Relaxed structures from a DFT study of the reaction AlHMe2 → AlMe2* + H* (dissociative adsorption) on bare Rh(111)

They can include metastable forms and reference structures, such as a clean host or a free molecule. Learned potentials proposed many of the starting structures, and made any amorphous part.

A slab (Rh64), relaxed in r2SCAN+rVV10 with the first 32 atoms held:
64
Lattice="10.7142 0 0 -5.3571 9.2788 0 0 0 25" pbc="T T F"
Rh 0 1.546 6
Rh 2.679 1.546 6
Rh 5.357 1.546 6
Rh 8.036 1.546 6
Rh -1.339 3.866 6
Rh 1.339 3.866 6
Rh 4.018 3.866 6
Rh 6.696 3.866 6
Rh -2.679 6.186 6
Rh 0 6.186 6
Rh 2.679 6.186 6
Rh 5.357 6.186 6
Rh -4.018 8.506 6
Rh -1.339 8.506 6
Rh 1.339 8.506 6
Rh 4.018 8.506 6
Rh 1.339 0.773 8.187
Rh 4.018 0.773 8.187
Rh 6.696 0.773 8.187
Rh 9.375 0.773 8.187
Rh 0 3.093 8.187
Rh 2.679 3.093 8.187
Rh 5.357 3.093 8.187
Rh 8.036 3.093 8.187
Rh -1.339 5.413 8.187
Rh 1.339 5.413 8.187
Rh 4.018 5.413 8.187
Rh 6.696 5.413 8.187
Rh -2.679 7.732 8.187
Rh 0 7.732 8.187
Rh 2.679 7.732 8.187
Rh 5.357 7.732 8.187
Rh 0 0 10.333
Rh 2.678 0 10.333
Rh 5.357 0 10.333
Rh 8.035 0 10.333
Rh -1.34 2.32 10.333
Rh 1.339 2.32 10.333
Rh 4.017 2.32 10.333
Rh 6.696 2.32 10.333
Rh -2.679 4.639 10.333
Rh 0 4.639 10.333
Rh 2.678 4.639 10.333
Rh 5.357 4.639 10.333
Rh -4.018 6.959 10.333
Rh -1.34 6.959 10.333
Rh 1.339 6.959 10.333
Rh 4.018 6.959 10.333
Rh 0 1.547 12.491
Rh 2.678 1.547 12.491
Rh 5.357 1.546 12.491
Rh 8.036 1.547 12.49
Rh -1.34 3.866 12.491
Rh 1.339 3.866 12.491
Rh 4.017 3.866 12.491
Rh 6.696 3.866 12.491
Rh -2.679 6.186 12.491
Rh 0 6.186 12.491
Rh 2.678 6.186 12.49
Rh 5.357 6.186 12.491
Rh -4.018 8.505 12.491
Rh -1.339 8.506 12.491
Rh 1.339 8.506 12.491
Rh 4.018 8.505 12.491

A slab (Rh64, net moment 0.5 μB), relaxed in r2SCAN+rVV10 with the first 32 atoms held:
64
Lattice="10.7142 0 0 -5.3571 9.2788 0 0 0 25" pbc="T T F"
Rh 0 1.546 6
Rh 2.679 1.546 6
Rh 5.357 1.546 6
Rh 8.036 1.546 6
Rh -1.339 3.866 6
Rh 1.339 3.866 6
Rh 4.018 3.866 6
Rh 6.696 3.866 6
Rh -2.679 6.186 6
Rh 0 6.186 6
Rh 2.679 6.186 6
Rh 5.357 6.186 6
Rh -4.018 8.506 6
Rh -1.339 8.506 6
Rh 1.339 8.506 6
Rh 4.018 8.506 6
Rh 1.339 0.773 8.187
Rh 4.018 0.773 8.187
Rh 6.696 0.773 8.187
Rh 9.375 0.773 8.187
Rh 0 3.093 8.187
Rh 2.679 3.093 8.187
Rh 5.357 3.093 8.187
Rh 8.036 3.093 8.187
Rh -1.339 5.413 8.187
Rh 1.339 5.413 8.187
Rh 4.018 5.413 8.187
Rh 6.696 5.413 8.187
Rh -2.679 7.732 8.187
Rh 0 7.732 8.187
Rh 2.679 7.732 8.187
Rh 5.357 7.732 8.187
Rh 0 0 10.341
Rh 2.678 0 10.341
Rh 5.357 0 10.341
Rh 8.035 0 10.341
Rh -1.339 2.32 10.341
Rh 1.339 2.32 10.341
Rh 4.018 2.32 10.341
Rh 6.696 2.32 10.341
Rh -2.679 4.639 10.341
Rh 0 4.639 10.341
Rh 2.679 4.639 10.341
Rh 5.357 4.639 10.341
Rh -4.018 6.959 10.341
Rh -1.339 6.959 10.341
Rh 1.339 6.959 10.341
Rh 4.018 6.959 10.341
Rh 0 1.547 12.5
Rh 2.678 1.546 12.5
Rh 5.357 1.546 12.501
Rh 8.036 1.547 12.5
Rh -1.34 3.866 12.5
Rh 1.339 3.866 12.5
Rh 4.018 3.866 12.5
Rh 6.696 3.866 12.5
Rh -2.679 6.186 12.5
Rh 0 6.186 12.5
Rh 2.678 6.186 12.5
Rh 5.357 6.186 12.5
Rh -4.018 8.505 12.5
Rh -1.339 8.506 12.5
Rh 1.339 8.506 12.5
Rh 4.018 8.506 12.5

A slab (AlC2H7Rh64, net moment 1.3 μB), relaxed in r2SCAN+rVV10 with the first 32 atoms held:
74
Lattice="10.7142 0 0 -5.3571 9.2788 0 0 0 25" pbc="T T F"
Rh 0 1.546 6
Rh 2.679 1.546 6
Rh 5.357 1.546 6
Rh 8.036 1.546 6
Rh -1.339 3.866 6
Rh 1.339 3.866 6
Rh 4.018 3.866 6
Rh 6.696 3.866 6
Rh -2.679 6.186 6
Rh 0 6.186 6
Rh 2.679 6.186 6
Rh 5.357 6.186 6
Rh -4.018 8.506 6
Rh -1.339 8.506 6
Rh 1.339 8.506 6
Rh 4.018 8.506 6
Rh 1.339 0.773 8.187
Rh 4.018 0.773 8.187
Rh 6.696 0.773 8.187
Rh 9.375 0.773 8.187
Rh 0 3.093 8.187
Rh 2.679 3.093 8.187
Rh 5.357 3.093 8.187
Rh 8.036 3.093 8.187
Rh -1.339 5.413 8.187
Rh 1.339 5.413 8.187
Rh 4.018 5.413 8.187
Rh 6.696 5.413 8.187
Rh -2.679 7.732 8.187
Rh 0 7.732 8.187
Rh 2.679 7.732 8.187
Rh 5.357 7.732 8.187
Rh 2.695 0.002 10.35
Rh 8.025 0.007 10.332
Rh 1.343 2.317 10.343
Rh 4.019 2.31 10.341
Rh 9.364 2.317 10.342
Rh -0.005 4.649 10.344
Rh 2.68 4.638 10.345
Rh 5.355 4.636 10.336
Rh 8.029 4.642 10.344
Rh -4.016 6.963 10.333
Rh 1.327 6.958 10.325
Rh 4.015 6.961 10.338
Rh 6.685 2.307 10.351
Rh -1.336 6.979 10.356
Rh -5.352 9.274 10.353
Rh -0.004 9.277 10.373
Rh 8.045 1.548 12.501
Rh -0.013 1.555 12.499
Rh 2.653 1.577 12.484
Rh -1.34 3.865 12.498
Rh 1.328 3.875 12.501
Rh 4.004 3.887 12.497
Rh 6.702 3.881 12.497
Rh -2.68 6.165 12.483
Rh 0.004 6.179 12.501
Rh 2.677 6.19 12.498
Rh 5.351 6.187 12.489
Rh -4.037 8.517 12.502
Rh 1.376 8.475 12.506
Rh 4.009 8.505 12.5
Rh 5.347 1.605 12.622
Rh -1.395 8.486 12.697
H 5.221 1.971 14.177
Al 5.531 0.012 14.458
H -3.268 8.375 14.586
C -2.165 8.467 14.675
H -1.838 7.592 15.244
H 3.312 0.091 15.293
C 0.613 9.174 16.348
H 7.013 0.18 16.503
H 0.487 8.154 16.72
H 5.347 0.556 16.957

A slab (AlC2H7Rh64, net moment 1.3 μB), relaxed in r2SCAN+rVV10 with the first 32 atoms held:
74
Lattice="10.7142 0 0 -5.3571 9.2788 0 0 0 25" pbc="T T F"
Rh 0 1.546 6
Rh 2.679 1.546 6
Rh 5.357 1.546 6
Rh 8.036 1.546 6
Rh -1.339 3.866 6
Rh 1.339 3.866 6
Rh 4.018 3.866 6
Rh 6.696 3.866 6
Rh -2.679 6.186 6
Rh 0 6.186 6
Rh 2.679 6.186 6
Rh 5.357 6.186 6
Rh -4.018 8.506 6
Rh -1.339 8.506 6
Rh 1.339 8.506 6
Rh 4.018 8.506 6
Rh 1.339 0.773 8.187
Rh 4.018 0.773 8.187
Rh 6.696 0.773 8.187
Rh 9.375 0.773 8.187
Rh 0 3.093 8.187
Rh 2.679 3.093 8.187
Rh 5.357 3.093 8.187
Rh 8.036 3.093 8.187
Rh -1.339 5.413 8.187
Rh 1.339 5.413 8.187
Rh 4.018 5.413 8.187
Rh 6.696 5.413 8.187
Rh -2.679 7.732 8.187
Rh 0 7.732 8.187
Rh 2.679 7.732 8.187
Rh 5.357 7.732 8.187
Rh 0 0.003 10.337
Rh 2.683 0.012 10.342
Rh 8.032 0.011 10.341
Rh 1.348 2.323 10.342
Rh 9.369 2.323 10.338
Rh 0.001 4.64 10.347
Rh 2.682 4.64 10.34
Rh -1.344 6.959 10.344
Rh 1.345 6.959 10.344
Rh 4.022 6.952 10.338
Rh 6.691 6.952 10.336
Rh 0.001 9.275 10.315
Rh 4.028 2.335 10.355
Rh 6.691 2.341 10.363
Rh 5.361 4.631 10.369
Rh 8.026 4.635 10.351
Rh 0.003 1.545 12.495
Rh 2.671 1.539 12.509
Rh 5.367 1.513 12.498
Rh 8.046 1.543 12.504
Rh -1.325 3.863 12.489
Rh 1.326 3.871 12.498
Rh -2.668 6.204 12.487
Rh 0 6.196 12.5
Rh 2.666 6.206 12.496
Rh 5.357 6.219 12.49
Rh -4.016 8.515 12.493
Rh -1.334 8.515 12.494
Rh 1.338 8.511 12.493
Rh 4.018 8.514 12.495
Rh 3.981 3.9 12.625
Rh 6.73 3.885 12.713
H 3.719 4.192 14.182
Al 5.23 2.932 14.489
H 7.717 5.188 14.722
C 7.048 4.32 14.79
H 7.594 3.544 15.335
H 6.226 4.695 15.424
H 4.111 1.613 16.334
C 4.949 2.313 16.31
H 5.83 1.79 16.691
H 4.723 3.134 16.996

A slab (AlC2H7Rh64, net moment 1.3 μB), relaxed in r2SCAN+rVV10 with the first 32 atoms held:
74
Lattice="10.7142 0 0 -5.3571 9.2788 0 0 0 25" pbc="T T F"
Rh 0 1.546 6
Rh 2.679 1.546 6
Rh 5.357 1.546 6
Rh 8.036 1.546 6
Rh -1.339 3.866 6
Rh 1.339 3.866 6
Rh 4.018 3.866 6
Rh 6.696 3.866 6
Rh -2.679 6.186 6
Rh 0 6.186 6
Rh 2.679 6.186 6
Rh 5.357 6.186 6
Rh -4.018 8.506 6
Rh -1.339 8.506 6
Rh 1.339 8.506 6
Rh 4.018 8.506 6
Rh 1.339 0.773 8.187
Rh 4.018 0.773 8.187
Rh 6.696 0.773 8.187
Rh 9.375 0.773 8.187
Rh 0 3.093 8.187
Rh 2.679 3.093 8.187
Rh 5.357 3.093 8.187
Rh 8.036 3.093 8.187
Rh -1.339 5.413 8.187
Rh 1.339 5.413 8.187
Rh 4.018 5.413 8.187
Rh 6.696 5.413 8.187
Rh -2.679 7.732 8.187
Rh 0 7.732 8.187
Rh 2.679 7.732 8.187
Rh 5.357 7.732 8.187
Rh 0.002 0.003 10.337
Rh 2.684 0.002 10.336
Rh 5.344 0.008 10.337
Rh 8.032 0.004 10.336
Rh -1.337 2.32 10.341
Rh 1.354 2.324 10.347
Rh 6.681 2.32 10.343
Rh 0.009 4.633 10.344
Rh 2.688 4.631 10.35
Rh 5.358 4.631 10.34
Rh 8.031 4.633 10.34
Rh -1.342 6.959 10.326
Rh 1.342 6.962 10.338
Rh 4.017 6.959 10.333
Rh 4.018 2.33 10.378
Rh 6.683 6.956 10.368
Rh -0.004 1.55 12.503
Rh 8.038 1.546 12.501
Rh -1.33 3.866 12.5
Rh 1.329 3.873 12.509
Rh 6.739 3.856 12.487
Rh -2.661 6.185 12.49
Rh -0.001 6.184 12.491
Rh 2.631 6.225 12.473
Rh 5.388 6.218 12.542
Rh -1.339 8.446 12.503
Rh -4.027 8.514 12.496
Rh 1.344 8.517 12.498
Rh 4.01 8.532 12.487
Rh 2.629 1.542 12.568
Rh 5.398 1.549 12.592
Rh 4.041 3.989 12.66
H 4.031 0.662 13.5
C 4.559 5.084 14.414
H 5.105 6.108 14.355
Al 3.921 2.42 14.452
H 3.656 5.366 14.966
H 5.243 4.553 15.085
C 3.932 2.309 16.39
H 3.607 1.317 16.711
H 4.932 2.481 16.794
H 3.257 3.045 16.834

A slab (AlC2H7Rh64, net moment 1.2 μB), relaxed in r2SCAN+rVV10 with the first 32 atoms held:
74
Lattice="10.7142 0 0 -5.3571 9.2788 0 0 0 25" pbc="T T F"
Rh 0 1.546 6
Rh 2.679 1.546 6
Rh 5.357 1.546 6
Rh 8.036 1.546 6
Rh -1.339 3.866 6
Rh 1.339 3.866 6
Rh 4.018 3.866 6
Rh 6.696 3.866 6
Rh -2.679 6.186 6
Rh 0 6.186 6
Rh 2.679 6.186 6
Rh 5.357 6.186 6
Rh -4.018 8.506 6
Rh -1.339 8.506 6
Rh 1.339 8.506 6
Rh 4.018 8.506 6
Rh 1.339 0.773 8.187
Rh 4.018 0.773 8.187
Rh 6.696 0.773 8.187
Rh 9.375 0.773 8.187
Rh 0 3.093 8.187
Rh 2.679 3.093 8.187
Rh 5.357 3.093 8.187
Rh 8.036 3.093 8.187
Rh -1.339 5.413 8.187
Rh 1.339 5.413 8.187
Rh 4.018 5.413 8.187
Rh 6.696 5.413 8.187
Rh -2.679 7.732 8.187
Rh 0 7.732 8.187
Rh 2.679 7.732 8.187
Rh 5.357 7.732 8.187
Rh 2.681 0.004 10.336
Rh 8.024 0.005 10.331
Rh 10.711 0.002 10.338
Rh -1.344 2.33 10.323
Rh 1.343 2.319 10.345
Rh 4.027 2.323 10.342
Rh -0.011 4.639 10.344
Rh 2.685 4.637 10.344
Rh -1.344 6.963 10.345
Rh 1.336 6.968 10.343
Rh 4.021 6.958 10.345
Rh 6.694 6.955 10.332
Rh 5.361 0.014 10.351
Rh 6.695 2.323 10.373
Rh 5.366 4.624 10.355
Rh 8.02 4.626 10.36
Rh -0.003 1.546 12.497
Rh 2.652 1.549 12.497
Rh 8.082 1.527 12.501
Rh -1.33 3.865 12.499
Rh 1.33 3.872 12.501
Rh 3.986 3.877 12.488
Rh -2.67 6.195 12.487
Rh 0.001 6.186 12.498
Rh 2.669 6.192 12.499
Rh 5.341 6.2 12.489
Rh -4.023 8.507 12.49
Rh -1.349 8.491 12.497
Rh 1.342 8.496 12.5
Rh 4.014 8.512 12.499
Rh 5.3 1.525 12.619
Rh 6.692 3.912 12.706
H 4.926 1.437 14.176
Al 6.767 2.141 14.472
H 6.065 5.428 14.71
C 6.47 4.41 14.782
H 7.412 4.485 15.335
H 5.724 3.894 15.409
H 7.324 0.518 16.334
C 7.162 1.598 16.297
H 8.07 2.082 16.666
H 6.348 1.84 16.987

A slab (AlC2H7Rh64, net moment 1.2 μB), relaxed in r2SCAN+rVV10 with the first 32 atoms held:
74
Lattice="10.7142 0 0 -5.3571 9.2788 0 0 0 25" pbc="T T F"
Rh 0 1.546 6
Rh 2.679 1.546 6
Rh 5.357 1.546 6
Rh 8.036 1.546 6
Rh -1.339 3.866 6
Rh 1.339 3.866 6
Rh 4.018 3.866 6
Rh 6.696 3.866 6
Rh -2.679 6.186 6
Rh 0 6.186 6
Rh 2.679 6.186 6
Rh 5.357 6.186 6
Rh -4.018 8.506 6
Rh -1.339 8.506 6
Rh 1.339 8.506 6
Rh 4.018 8.506 6
Rh 1.339 0.773 8.187
Rh 4.018 0.773 8.187
Rh 6.696 0.773 8.187
Rh 9.375 0.773 8.187
Rh 0 3.093 8.187
Rh 2.679 3.093 8.187
Rh 5.357 3.093 8.187
Rh 8.036 3.093 8.187
Rh -1.339 5.413 8.187
Rh 1.339 5.413 8.187
Rh 4.018 5.413 8.187
Rh 6.696 5.413 8.187
Rh -2.679 7.732 8.187
Rh 0 7.732 8.187
Rh 2.679 7.732 8.187
Rh 5.357 7.732 8.187
Rh 0 0.002 10.338
Rh 2.683 0.004 10.344
Rh 5.362 0.008 10.342
Rh 8.025 0.006 10.333
Rh -1.342 2.329 10.326
Rh 1.344 2.319 10.344
Rh 4.022 2.327 10.335
Rh -0.007 4.639 10.344
Rh 2.687 4.639 10.345
Rh 1.339 6.969 10.343
Rh 4.022 6.958 10.341
Rh 6.696 6.957 10.333
Rh 6.693 2.325 10.375
Rh 5.37 4.625 10.36
Rh 8.026 4.628 10.354
Rh -1.346 6.961 10.352
Rh 0.003 1.544 12.497
Rh 5.334 1.548 12.547
Rh 8.086 1.53 12.516
Rh 2.648 1.561 12.523
Rh -1.315 3.862 12.493
Rh 1.342 3.873 12.5
Rh 4.003 3.884 12.5
Rh -2.665 6.196 12.494
Rh 0.011 6.19 12.498
Rh 2.676 6.192 12.499
Rh 5.338 6.2 12.484
Rh -4.031 8.504 12.493
Rh -1.34 8.482 12.525
Rh 1.353 8.498 12.506
Rh 4.017 8.511 12.5
Rh 6.711 3.918 12.719
H 4.048 0.793 13.531
Al 6.724 2.134 14.449
H 7.307 5.617 14.649
C 6.934 4.58 14.729
H 5.98 4.636 15.262
H 7.679 4.087 15.367
C 6.659 1.694 16.341
H 6.371 0.649 16.468
H 7.632 1.835 16.819
H 5.931 2.314 16.87

A slab (AlC2H7Rh64, net moment 1.2 μB), relaxed in r2SCAN+rVV10 with the first 32 atoms held:
74
Lattice="10.7142 0 0 -5.3571 9.2788 0 0 0 25" pbc="T T F"
Rh 0 1.546 6
Rh 2.679 1.546 6
Rh 5.357 1.546 6
Rh 8.036 1.546 6
Rh -1.339 3.866 6
Rh 1.339 3.866 6
Rh 4.018 3.866 6
Rh 6.696 3.866 6
Rh -2.679 6.186 6
Rh 0 6.186 6
Rh 2.679 6.186 6
Rh 5.357 6.186 6
Rh -4.018 8.506 6
Rh -1.339 8.506 6
Rh 1.339 8.506 6
Rh 4.018 8.506 6
Rh 1.339 0.773 8.187
Rh 4.018 0.773 8.187
Rh 6.696 0.773 8.187
Rh 9.375 0.773 8.187
Rh 0 3.093 8.187
Rh 2.679 3.093 8.187
Rh 5.357 3.093 8.187
Rh 8.036 3.093 8.187
Rh -1.339 5.413 8.187
Rh 1.339 5.413 8.187
Rh 4.018 5.413 8.187
Rh 6.696 5.413 8.187
Rh -2.679 7.732 8.187
Rh 0 7.732 8.187
Rh 2.679 7.732 8.187
Rh 5.357 7.732 8.187
Rh 2.688 0.006 10.334
Rh 1.348 2.316 10.343
Rh 4.022 2.311 10.341
Rh 6.699 2.314 10.335
Rh 9.371 2.315 10.344
Rh 0.004 4.648 10.345
Rh 2.683 4.642 10.344
Rh 5.359 4.634 10.343
Rh 8.034 4.637 10.344
Rh -4.016 6.959 10.339
Rh -1.328 6.957 10.327
Rh 4.016 6.96 10.333
Rh 5.352 9.275 10.35
Rh 5.363 0.002 10.375
Rh 8.019 0.001 10.353
Rh 1.335 6.978 10.359
Rh 2.666 1.54 12.505
Rh 0.01 1.551 12.5
Rh 8.059 1.563 12.491
Rh -1.33 3.867 12.5
Rh 1.34 3.859 12.497
Rh 3.997 3.882 12.524
Rh 6.723 3.887 12.522
Rh -2.68 6.184 12.498
Rh -0.005 6.174 12.501
Rh 2.681 6.164 12.482
Rh 5.363 6.197 12.493
Rh -4.009 8.504 12.5
Rh -1.376 8.469 12.511
Rh 4.036 8.514 12.496
Rh 5.366 1.567 12.556
Rh 1.389 8.485 12.717
H 5.366 3.053 13.536
Al 5.18 0.049 14.449
H 3.184 8.187 14.635
C 2.098 8.378 14.719
H 7.398 0.006 15.336
H 1.682 7.533 15.275
C 4.77 0.164 16.345
H 3.723 0.445 16.481
H 5.388 0.916 16.843
H -0.425 8.486 16.847

A slab (AlC2H7Rh64, net moment 1.2 μB), relaxed in r2SCAN+rVV10 with the first 32 atoms held:
74
Lattice="10.7142 0 0 -5.3571 9.2788 0 0 0 25" pbc="T T F"
Rh 0 1.546 6
Rh 2.679 1.546 6
Rh 5.357 1.546 6
Rh 8.036 1.546 6
Rh -1.339 3.866 6
Rh 1.339 3.866 6
Rh 4.018 3.866 6
Rh 6.696 3.866 6
Rh -2.679 6.186 6
Rh 0 6.186 6
Rh 2.679 6.186 6
Rh 5.357 6.186 6
Rh -4.018 8.506 6
Rh -1.339 8.506 6
Rh 1.339 8.506 6
Rh 4.018 8.506 6
Rh 1.339 0.773 8.187
Rh 4.018 0.773 8.187
Rh 6.696 0.773 8.187
Rh 9.375 0.773 8.187
Rh 0 3.093 8.187
Rh 2.679 3.093 8.187
Rh 5.357 3.093 8.187
Rh 8.036 3.093 8.187
Rh -1.339 5.413 8.187
Rh 1.339 5.413 8.187
Rh 4.018 5.413 8.187
Rh 6.696 5.413 8.187
Rh -2.679 7.732 8.187
Rh 0 7.732 8.187
Rh 2.679 7.732 8.187
Rh 5.357 7.732 8.187
Rh -0.001 0.002 10.338
Rh 2.683 0.004 10.344
Rh 5.363 0.007 10.342
Rh 8.026 0.005 10.334
Rh -1.341 2.33 10.325
Rh 1.343 2.319 10.345
Rh 4.021 2.327 10.334
Rh -0.008 4.639 10.344
Rh 2.686 4.638 10.344
Rh -1.343 6.962 10.346
Rh 1.339 6.968 10.344
Rh 4.021 6.957 10.342
Rh 6.696 6.957 10.333
Rh 6.693 2.323 10.374
Rh 5.369 4.625 10.36
Rh 8.023 4.627 10.36
Rh 0.002 1.545 12.496
Rh 5.333 1.544 12.548
Rh 8.087 1.531 12.512
Rh 2.647 1.56 12.523
Rh -1.324 3.866 12.497
Rh 1.338 3.873 12.5
Rh 4 3.882 12.497
Rh -2.67 6.196 12.486
Rh 0.006 6.189 12.498
Rh 2.674 6.191 12.499
Rh 5.344 6.197 12.488
Rh -4.03 8.502 12.494
Rh -1.343 8.477 12.524
Rh 1.353 8.497 12.505
Rh 4.017 8.51 12.5
Rh 6.7 3.905 12.725
H 4.049 0.797 13.532
Al 6.732 2.111 14.46
C 6.684 4.404 14.814
H 6.706 5.498 14.757
H 7.564 4.133 15.412
H 5.772 4.158 15.372
H 6.556 0.425 16.338
C 6.787 1.493 16.304
H 7.785 1.631 16.728
H 6.073 2.018 16.943

A slab (AlC2H7Rh64, net moment 1.2 μB), relaxed in r2SCAN+rVV10 with the first 32 atoms held:
74
Lattice="10.7142 0 0 -5.3571 9.2788 0 0 0 25" pbc="T T F"
Rh 0 1.546 6
Rh 2.679 1.546 6
Rh 5.357 1.546 6
Rh 8.036 1.546 6
Rh -1.339 3.866 6
Rh 1.339 3.866 6
Rh 4.018 3.866 6
Rh 6.696 3.866 6
Rh -2.679 6.186 6
Rh 0 6.186 6
Rh 2.679 6.186 6
Rh 5.357 6.186 6
Rh -4.018 8.506 6
Rh -1.339 8.506 6
Rh 1.339 8.506 6
Rh 4.018 8.506 6
Rh 1.339 0.773 8.187
Rh 4.018 0.773 8.187
Rh 6.696 0.773 8.187
Rh 9.375 0.773 8.187
Rh 0 3.093 8.187
Rh 2.679 3.093 8.187
Rh 5.357 3.093 8.187
Rh 8.036 3.093 8.187
Rh -1.339 5.413 8.187
Rh 1.339 5.413 8.187
Rh 4.018 5.413 8.187
Rh 6.696 5.413 8.187
Rh -2.679 7.732 8.187
Rh 0 7.732 8.187
Rh 2.679 7.732 8.187
Rh 5.357 7.732 8.187
Rh 0.001 0.003 10.339
Rh 2.689 0.005 10.334
Rh 5.351 0.007 10.341
Rh 8.031 0.004 10.343
Rh 1.342 2.33 10.326
Rh 6.693 2.327 10.334
Rh 9.371 2.319 10.344
Rh 0.008 4.639 10.345
Rh 8.028 4.639 10.345
Rh -1.338 6.968 10.344
Rh 1.343 6.962 10.345
Rh 4.018 6.958 10.333
Rh 6.693 6.958 10.343
Rh 4.021 2.324 10.375
Rh 2.692 4.628 10.359
Rh 5.346 4.625 10.359
Rh -0.002 1.545 12.497
Rh 2.628 1.531 12.512
Rh 5.38 1.544 12.549
Rh 8.066 1.56 12.523
Rh -1.338 3.873 12.501
Rh 1.324 3.866 12.497
Rh 6.715 3.882 12.496
Rh -2.674 6.191 12.499
Rh -0.006 6.189 12.498
Rh 2.668 6.198 12.485
Rh 5.371 6.199 12.487
Rh -4.016 8.511 12.501
Rh -1.352 8.497 12.504
Rh 1.343 8.479 12.525
Rh 4.031 8.503 12.493
Rh 4.016 3.91 12.725
H 6.664 0.796 13.533
Al 3.984 2.118 14.458
H 4.118 5.523 14.739
C 4.058 4.43 14.805
H 4.942 4.13 15.381
H 3.151 4.222 15.387
C 3.948 1.533 16.312
H 3.923 0.442 16.355
H 3.068 1.912 16.838
H 4.836 1.871 16.854
